Relaxed structures from a DFT study of an interstitial N2 molecule in amorphous In-Ga-Zn oxide (In:Ga:Zn = 2:3:1)

They can include metastable forms and reference structures, such as a clean host or a free molecule. Learned potentials proposed many of the starting structures, and made any amorphous part.

A periodic cell (Ga36In24N2O102Zn12), relaxed in r2SCAN:
176
Lattice="13.0269 0 0 0 13.0269 0 0 0 13.0269" pbc="T T T"
O 0.821 0.543 0.076
O 9.511 1.715 0.085
O 6.538 6.256 0.143
Ga 9.517 8.73 0.239
Ga 3.89 9.741 0.216
O 11.201 9.603 0.437
Ga 9.964 0.047 0.64
O 3.171 8.036 0.57
O 5.541 10.7 0.593
O 3.314 0.21 0.847
Ga 1.948 11.956 0.867
O 8.498 12.032 0.967
In 4.362 3.96 1.139
Ga 4.928 12.417 1.11
O 6.061 2.617 1.263
Zn 6.761 9.221 1.256
O 2.475 3.123 1.394
In 9.996 3.354 1.356
Ga 12.658 4.711 1.441
O 0.609 6.319 1.36
O 12.071 2.854 1.479
O 3.297 10.847 1.784
In 12.752 0.877 1.931
O 9.305 8.106 1.95
O 0.423 11.727 1.914
Ga 6.638 6.211 1.983
O 10.879 5.124 2.23
Zn 3.866 7.362 2.218
In 12.34 9.983 2.211
O 10.796 0.288 2.29
O 5.88 7.884 2.387
O 8.211 5.481 2.528
O 6.077 13.003 2.482
Ga 7.594 11.875 2.579
Ga 6.733 1.755 2.741
O 5.362 5.016 2.678
O 8.589 2.445 2.751
Ga 9.753 6.505 2.859
O 2.904 5.912 3.036
O 0.882 8.922 2.991
O 7.433 10.064 3.013
Ga 1.774 3.023 3.073
O 0.527 4.368 3.231
O 1.151 1.308 3.361
In 1.045 6.823 3.376
O 10.694 10.233 3.466
In 2.618 10.165 3.563
Ga 9.076 9.292 3.688
O 3.651 8.395 3.879
Zn 5.602 9.2 4.04
O 8.226 12.803 3.976
In 9.842 1.08 4.102
In 7.98 4.042 4.149
Ga 4.104 4.999 4.062
O 12.144 6.592 4.072
O 6.222 2.715 4.236
O 3.235 3.349 4.243
In 11.802 4.511 4.349
O 9.529 7.605 4.377
O 4.652 10.829 4.527
O 11.268 2.467 4.668
O 9.809 4.846 4.933
O 1.47 11.12 4.89
Zn 11.44 7.925 5.15
Zn 11.148 11.198 5.067
In 1.166 0.136 5.16
O 3.321 0.444 5.298
O 7.185 5.568 5.265
O 8.657 10.033 5.482
O 8.579 2.311 5.58
O 1.61 7.17 5.572
Ga 3.441 7.693 5.606
Ga 4.656 12.268 5.59
O 12.275 12.727 5.566
Ga 3.189 2.228 5.705
O 4.339 5.868 5.665
O 5.328 8.274 5.944
O 9.927 12.622 5.907
O 6.197 0.11 6.05
Zn 9.032 6.348 6.005
O 11.985 9.608 6.022
In 7.967 12.018 5.998
O 1.409 2.03 6.183
In 6.622 2.142 6.244
Ga 6.229 6.637 6.343
In 10.255 3.177 6.448
O 12.186 4.367 6.635
In 1.001 9.963 6.561
O 2.978 9.214 6.677
O 10.715 7.215 6.836
O 4.554 2.682 6.879
O 2.018 4.54 7.023
Ga 7.979 9.231 7.027
Ga 11.286 0.044 7.098
O 7.765 7.466 7.074
Ga 0.606 3.343 7.17
Ga 1.502 6.306 7.191
Ga 4.743 9.682 7.206
O 6.537 10.402 7.216
O 4.264 11.595 7.399
O 1.037 11.953 7.469
In 4.053 4.811 7.639
O 11.081 1.728 7.748
O 9.472 4.685 7.749
O 5.902 5.73 7.942
In 11.111 8.985 7.911
O 3.13 6.733 8.014
O 8.115 12.6 8.147
O 7.13 2.781 8.198
In 11.292 5.765 8.215
Ga 2.727 12.152 8.21
O 0.226 6.655 8.412
O 9.203 9.653 8.375
O 11.353 11.806 8.516
O 2.862 0.94 8.646
O 0.05 9.436 8.58
Zn 6.205 11.869 8.566
Ga 4.5 1.903 8.676
O 0.415 2.871 8.933
Ga 8.274 4.028 8.959
O 4.772 8.974 8.96
O 5.639 0.626 9.183
Ga 0.124 11.457 9.179
O 4.108 3.556 9.321
Zn 11.243 2.504 9.497
Ga 3.587 7.658 9.523
O 2.127 11.069 9.532
In 9.364 11.507 9.468
In 7.642 1.167 9.588
Ga 6.426 6.389 9.571
O 10.957 7.544 9.601
Ga 1.459 1.554 9.689
Ga 0.245 7.9 9.788
O 9.288 2.685 9.898
O 11.497 4.704 9.998
O 0.37 0.12 10.118
O 7.241 7.963 10.097
O 7.685 5.226 10.223
Zn 9.19 8.364 10.258
O 6.743 10.901 10.254
O 4.698 6.39 10.394
O 2.089 8.32 10.402
Ga 5.977 9.279 10.408
O 9.999 10.11 10.927
O 8.626 12.832 10.926
In 0.183 3.888 11.045
O 1.695 5.385 10.964
Ga 1.765 10.073 10.972
O 12.976 10.576 10.955
N 4.146 12.121 10.998
N 3.565 0.008 11.139
In 3.452 4.289 11.119
O 1.88 2.538 11.206
O 11.898 2.173 11.276
O 7.162 2.407 11.334
In 11.244 6.243 11.504
O 12.929 7.543 11.56
Ga 12.575 0.564 11.746
Ga 8.941 2.76 11.726
O 4.818 8.867 11.769
Ga 11.435 10.598 11.934
O 9.522 7.269 12.072
Zn 8.091 5.782 12.154
In 7.38 11.585 12.179
O 4.343 2.768 12.316
Zn 4.879 6.974 12.382
O 2.391 10.663 12.53
O 11.278 12.412 12.458
Ga 5.957 1.894 12.572
O 9.281 4.331 12.613
O 12.306 4.868 12.645
In 1.638 6.686 12.647
O 5.984 0.088 12.712
O 7.935 9.552 12.822
O 3.667 5.481 12.886
Zn 2.523 1.771 12.958

A periodic cell (Ga36In24N2O102Zn12), relaxed in HSE06:
176
Lattice="13.0269 0 0 0 13.0269 0 0 0 13.0269" pbc="T T T"
O 0.821 0.551 0.093
O 9.516 1.713 0.078
O 6.548 6.28 0.153
Ga 9.519 8.731 0.241
Ga 3.866 9.722 0.227
O 11.201 9.61 0.427
Ga 9.98 0.058 0.642
O 3.163 7.998 0.553
O 5.496 10.691 0.634
O 3.322 0.159 0.864
Ga 1.948 11.916 0.887
O 8.512 12.048 0.95
In 4.371 3.944 1.129
Ga 4.963 12.428 1.09
O 6.063 2.616 1.247
In 9.989 3.351 1.348
Zn 6.757 9.248 1.262
O 2.508 3.096 1.415
Ga 12.624 4.719 1.441
O 0.605 6.306 1.359
O 12.053 2.859 1.465
O 3.215 10.762 1.793
In 12.752 0.89 1.926
O 9.319 8.111 1.948
O 0.397 11.726 1.895
Ga 6.617 6.221 1.988
O 10.855 5.125 2.236
Zn 3.852 7.364 2.225
In 12.331 9.988 2.2
O 10.803 0.313 2.289
O 5.87 7.898 2.394
O 6.109 13.022 2.459
O 8.183 5.505 2.561
Ga 7.619 11.89 2.567
Ga 6.743 1.776 2.733
O 8.59 2.467 2.748
O 5.324 5.033 2.664
Ga 9.734 6.511 2.855
O 2.877 5.923 3.05
O 0.839 8.914 3.01
O 7.466 10.085 2.996
Ga 1.771 3.025 3.075
O 0.504 4.346 3.215
O 1.133 1.314 3.361
In 1.029 6.823 3.373
O 10.711 10.236 3.473
In 2.587 10.141 3.588
Ga 9.088 9.309 3.687
O 3.629 8.389 3.891
Zn 5.568 9.197 4.044
O 8.247 12.814 3.965
In 9.838 1.1 4.095
Ga 4.079 5.006 4.062
O 12.159 6.568 4.092
O 6.239 2.722 4.234
In 7.985 4.053 4.163
O 3.222 3.355 4.253
In 11.798 4.508 4.355
O 9.544 7.62 4.369
O 4.639 10.832 4.522
O 11.253 2.475 4.671
O 9.81 4.845 4.941
O 1.473 11.128 4.905
In 1.174 0.145 5.148
Zn 11.172 11.196 5.081
Zn 11.449 7.915 5.152
O 3.326 0.449 5.296
O 7.19 5.563 5.286
O 8.641 10.055 5.476
O 8.576 2.321 5.577
O 1.617 7.139 5.576
Ga 3.429 7.683 5.616
Ga 4.656 12.265 5.589
O 12.3 12.725 5.587
Ga 3.193 2.229 5.708
O 4.336 5.86 5.665
O 9.944 12.634 5.895
O 6.208 0.105 6.025
Zn 9.032 6.364 5.996
O 5.307 8.269 5.952
O 11.998 9.597 6.04
In 7.988 12.037 5.982
O 1.418 2.026 6.186
In 6.625 2.133 6.236
Ga 6.229 6.644 6.344
In 10.249 3.182 6.446
O 12.194 4.357 6.636
In 0.998 9.988 6.579
O 2.959 9.21 6.681
O 10.725 7.198 6.838
O 4.559 2.678 6.882
O 2.026 4.527 7.049
Ga 7.978 9.253 7.024
Ga 11.294 0.066 7.09
O 7.762 7.49 7.05
Ga 0.611 3.335 7.175
Ga 1.504 6.289 7.191
Ga 4.729 9.682 7.209
O 6.522 10.396 7.22
O 4.25 11.594 7.387
O 1.041 11.95 7.487
In 4.059 4.814 7.645
O 11.068 1.743 7.743
O 9.492 4.669 7.767
O 5.892 5.747 7.942
In 11.119 8.948 7.914
O 3.126 6.723 8.019
O 8.125 12.591 8.131
O 7.157 2.773 8.181
In 11.3 5.753 8.213
Ga 2.729 12.158 8.22
O 9.23 9.669 8.346
O 0.225 6.662 8.402
O 11.365 11.851 8.523
O 0.038 9.437 8.587
Zn 6.224 11.857 8.57
O 2.865 0.942 8.666
Ga 4.498 1.904 8.674
O 0.415 2.864 8.934
Ga 8.28 4.023 8.963
O 4.766 8.985 8.965
O 5.652 0.632 9.154
Ga 0.124 11.47 9.187
O 4.113 3.559 9.325
In 9.399 11.517 9.435
Zn 11.238 2.512 9.499
Ga 3.597 7.659 9.512
O 2.125 11.08 9.538
In 7.648 1.163 9.566
Ga 6.426 6.394 9.571
O 10.93 7.528 9.592
Ga 1.455 1.559 9.698
Ga 0.288 7.903 9.771
O 9.283 2.685 9.912
O 11.515 4.718 10
O 0.384 0.121 10.136
O 7.236 7.971 10.089
O 7.679 5.224 10.215
Zn 9.187 8.375 10.258
O 6.723 10.899 10.273
O 4.706 6.407 10.387
O 2.101 8.336 10.376
Ga 5.965 9.277 10.419
O 10.001 10.129 10.909
O 8.632 12.825 10.881
O 1.688 5.36 11.002
Ga 1.76 10.078 10.967
O 12.973 10.581 10.953
N 4.156 12.104 10.983
In 0.166 3.885 11.068
In 3.429 4.248 11.126
N 3.599 13.021 11.148
O 1.872 2.536 11.217
O 11.916 2.169 11.269
O 7.153 2.381 11.318
In 11.268 6.277 11.478
O 12.956 7.542 11.536
Ga 8.917 2.752 11.731
Ga 12.589 0.566 11.755
O 4.829 8.864 11.792
Ga 11.431 10.607 11.927
O 9.541 7.272 12.074
Zn 8.096 5.79 12.156
In 7.423 11.593 12.153
O 4.337 2.736 12.316
Zn 4.88 6.958 12.373
O 2.391 10.657 12.52
O 11.285 12.419 12.457
Ga 5.956 1.882 12.561
O 9.228 4.308 12.639
O 12.276 4.887 12.643
O 6.012 0.075 12.698
In 1.635 6.665 12.659
O 7.948 9.575 12.831
O 3.686 5.443 12.868
Zn 2.53 1.743 12.979

A periodic cell (Ga36In24O102Zn12), relaxed in r2SCAN:
174
Lattice="13.0269 0 0 0 13.0269 0 0 0 13.0269" pbc="T T T"
O 0.774 0.576 0.054
O 9.495 1.723 0.066
O 6.519 6.262 0.121
Ga 9.508 8.749 0.216
Ga 3.894 9.768 0.198
O 11.192 9.62 0.42
Ga 9.925 0.05 0.617
O 3.129 8.088 0.566
O 5.545 10.701 0.585
O 3.275 0.259 0.781
Ga 1.926 12.002 0.821
O 8.437 12.064 0.943
In 4.337 3.976 1.11
Ga 4.863 12.418 1.068
O 6.013 2.605 1.22
Zn 6.767 9.221 1.237
In 9.97 3.367 1.336
O 0.58 6.347 1.346
O 2.445 3.153 1.374
Ga 12.629 4.736 1.422
O 12.044 2.877 1.461
O 3.309 10.924 1.767
In 12.717 0.897 1.911
O 9.285 8.132 1.93
O 0.414 11.746 1.882
Ga 6.614 6.219 1.961
O 10.853 5.144 2.213
Zn 3.847 7.391 2.194
In 12.329 10.006 2.194
O 10.763 0.295 2.268
O 5.862 7.894 2.361
O 6.035 13.019 2.426
O 8.189 5.499 2.512
Ga 7.542 11.889 2.56
Ga 6.691 1.77 2.708
O 8.553 2.46 2.724
O 5.341 5.02 2.655
Ga 9.728 6.528 2.836
O 2.886 5.942 3.016
O 0.878 8.951 2.969
O 7.412 10.074 3.002
Ga 1.747 3.043 3.053
O 0.502 4.39 3.212
O 1.117 1.33 3.344
In 1.024 6.85 3.359
In 2.612 10.206 3.531
O 10.689 10.248 3.46
Ga 9.064 9.315 3.674
O 3.637 8.431 3.851
Ga 4.08 5.017 4.038
Zn 5.593 9.224 4.016
O 8.18 12.816 3.958
In 9.799 1.095 4.075
In 7.954 4.055 4.128
O 12.127 6.612 4.059
O 6.192 2.725 4.21
O 3.205 3.37 4.229
In 11.776 4.529 4.329
O 9.511 7.623 4.358
O 4.643 10.852 4.514
O 11.238 2.475 4.642
O 9.785 4.859 4.918
O 1.467 11.147 4.873
In 1.151 0.16 5.141
Zn 11.424 7.943 5.142
Zn 11.131 11.207 5.069
O 7.163 5.578 5.248
O 3.307 0.467 5.275
O 1.597 7.192 5.548
O 8.662 10.059 5.469
O 8.549 2.332 5.559
O 4.317 5.889 5.641
Ga 3.425 7.718 5.573
Ga 4.64 12.292 5.576
O 12.282 12.708 5.601
Ga 3.17 2.249 5.693
O 5.315 8.292 5.912
O 9.911 12.655 5.882
O 6.179 0.13 6.05
Zn 9.013 6.366 5.981
O 11.982 9.619 6.025
In 7.95 12.037 5.99
O 1.393 2.041 6.181
In 6.592 2.163 6.223
Ga 6.212 6.656 6.319
In 10.232 3.188 6.427
In 0.999 9.996 6.547
O 12.161 4.383 6.614
O 2.969 9.228 6.662
O 10.691 7.238 6.823
O 4.531 2.694 6.874
O 1.993 4.56 6.994
O 7.749 7.484 7.049
Ga 7.977 9.249 7.009
Ga 11.262 0.062 7.096
Ga 0.583 3.363 7.152
Ga 1.48 6.326 7.165
Ga 4.739 9.696 7.177
O 6.531 10.416 7.195
O 4.264 11.61 7.383
O 1.067 11.947 7.501
In 4.032 4.825 7.609
O 11.055 1.749 7.739
O 9.447 4.684 7.739
O 5.88 5.75 7.918
In 11.113 9 7.917
O 3.102 6.738 8.005
O 8.091 12.606 8.143
O 7.089 2.776 8.193
In 11.265 5.782 8.195
Ga 2.76 12.184 8.244
O 0.203 6.694 8.384
O 9.194 9.671 8.36
O 11.343 11.818 8.508
O 0.061 9.471 8.588
Zn 6.163 11.882 8.557
O 2.861 0.966 8.68
Ga 4.494 1.927 8.694
O 0.395 2.898 8.916
Ga 8.244 4.023 8.944
O 4.769 8.969 8.925
O 5.585 0.619 9.233
Ga 0.13 11.488 9.182
O 4.101 3.592 9.304
Zn 11.206 2.536 9.486
Ga 6.411 6.395 9.548
Ga 3.581 7.668 9.498
In 9.362 11.523 9.459
In 7.601 1.158 9.589
O 10.912 7.545 9.581
O 2.202 11.187 9.621
Ga 1.427 1.57 9.668
Ga 0.283 7.927 9.768
O 9.249 2.684 9.893
O 11.479 4.72 9.975
O 0.314 0.157 10.093
O 7.224 7.97 10.081
O 7.66 5.227 10.205
Zn 9.169 8.374 10.239
O 6.641 10.928 10.253
O 4.683 6.398 10.377
O 2.099 8.361 10.381
Ga 5.952 9.278 10.385
O 1.669 5.411 10.949
O 10.014 10.11 10.896
O 8.589 12.82 10.921
In 0.161 3.906 11.03
Ga 1.793 10.114 10.973
O 12.997 10.61 10.962
In 3.435 4.335 11.091
O 1.861 2.549 11.181
O 11.867 2.205 11.263
O 7.121 2.396 11.326
In 11.24 6.279 11.468
O 12.926 7.576 11.53
Ga 12.529 0.59 11.728
Ga 8.893 2.766 11.719
O 4.799 8.869 11.751
Ga 11.437 10.609 11.914
Zn 8.078 5.798 12.133
O 9.51 7.279 12.06
In 7.307 11.598 12.163
O 4.302 2.808 12.28
Zn 4.87 6.988 12.363
O 11.244 12.422 12.434
Ga 5.879 1.873 12.527
O 2.451 10.744 12.497
O 5.842 0.064 12.605
O 9.24 4.334 12.604
O 12.285 4.899 12.623
In 1.622 6.71 12.642
O 7.927 9.568 12.794
Zn 2.486 1.808 12.926
O 3.638 5.52 12.875
